Relaxed surfaces of Fe2P2CaN6Ti2La3 (P4mm)

Miller indices refer to the conventional cell with roughly a = 3.9 Å, c = 15.5 Å. A slab's termination, or an adsorbate's site, needn't be the most stable one. Unless it was free, the lattice is the bulk crystal's, which may come from another functional.

A (001) slab (2 Ca, 4 Fe, 6 La, 12 N, 4 P and 4 Ti atoms, net moment 1.6 μB), relaxed in r2SCAN with the first 12 atoms held:
32
Lattice="5.5454 0 0 0 5.5895 0 0 0 29.6534" pbc="T T F"
N 2.773 0 13.783
N 0 2.795 13.783
La 0 0 14.006
La 2.773 2.795 14.006
Ti 2.773 0 15.675
Ti 0 2.795 15.675
N 1.386 1.397 16.108
N 4.159 1.397 16.108
N 1.386 4.192 16.108
N 4.159 4.192 16.108
La 0 0 17.539
La 2.773 2.795 17.539
Ca 2.773 0 8.063
Ca 0 2.795 8.063
N 1.386 1.397 9.246
N 4.159 1.397 9.246
N 1.386 4.192 9.246
N 4.159 4.192 9.246
Ti 0 0 9.639
Ti 2.773 2.795 9.639
La 2.773 0 11.269
La 0 2.795 11.269
N 0 0 11.559
N 2.773 2.795 11.559
P 2.773 0.017 19.409
P 0 2.778 19.409
Fe 1.386 1.397 20.583
Fe 4.159 1.397 20.583
Fe 1.386 4.192 20.599
Fe 4.159 4.192 20.599
P 0 0.028 21.682
P 2.773 2.767 21.682
